Relaxed crystal structures

FeRh2Cu (Fm-3m), relaxed in r2SCAN:
{"group": "Fm-3m", "cell": {"a": 5.921}, "sites": [["Fe", "4a", 0, 0, 0], ["Cu", "4b", 0.5, 0.5, 0.5], ["Rh", "8c", 0.25, 0.25, 0.25]]}

MnFeRh2 (Fm-3m), relaxed in r2SCAN:
{"group": "Fm-3m", "cell": {"a": 6.038}, "sites": [["Fe", "4a", 0, 0, 0], ["Mn", "4b", 0.5, 0.5, 0.5], ["Rh", "8c", 0.25, 0.25, 0.25]]}

Mn2FeRh3 (P-3m1), relaxed in r2SCAN:
{"group": "P-3m1", "cell": {"a": 4.269, "c": 5.235}, "sites": [["Fe", "1a", 0, 0, 0], ["Mn", "2d", "1/3", "2/3", 0.3376], ["Rh", "1b", 0, 0, 0.5], ["Rh", "2d", "1/3", "2/3", 0.8401]]}

LiFe3Rh4 (Im-3m), relaxed in r2SCAN:
{"group": "Im-3m", "cell": {"a": 5.94}, "sites": [["Li", "2a", 0, 0, 0], ["Fe", "6b", 0, 0.5, 0.5], ["Rh", "8c", 0.25, 0.25, 0.25]]}

FeRh3Zn2 (P-3m1), relaxed in r2SCAN:
{"group": "P-3m1", "cell": {"a": 4.214, "c": 5.18}, "sites": [["Fe", "1a", 0, 0, 0], ["Zn", "2d", "1/3", "2/3", 0.3335], ["Rh", "1b", 0, 0, 0.5], ["Rh", "2d", "1/3", "2/3", 0.8362]]}

Fe2Rh3Zn (P-3m1), relaxed in r2SCAN:
{"group": "P-3m1", "cell": {"a": 4.216, "c": 5.197}, "sites": [["Zn", "1a", 0, 0, 0], ["Fe", "2d", "1/3", "2/3", 0.3251], ["Rh", "1b", 0, 0, 0.5], ["Rh", "2d", "1/3", "2/3", 0.8254]]}

FeRh2Zn (P4/mmm), relaxed in r2SCAN:
{"group": "P4/mmm", "cell": {"a": 2.993, "c": 5.946}, "sites": [["Zn", "1a", 0, 0, 0], ["Fe", "1b", 0, 0, 0.5], ["Rh", "2h", 0.5, 0.5, 0.2541]]}

FeRh2Zn (I4/mmm), relaxed in r2SCAN:
{"group": "I4/mmm", "cell": {"a": 4.226, "c": 11.91}, "sites": [["Fe", "4e", 0, 0, 0.1265], ["Zn", "4e", 0, 0, 0.3757], ["Rh", "4c", 0, 0.5, 0], ["Rh", "4d", 0, 0.5, 0.25]]}
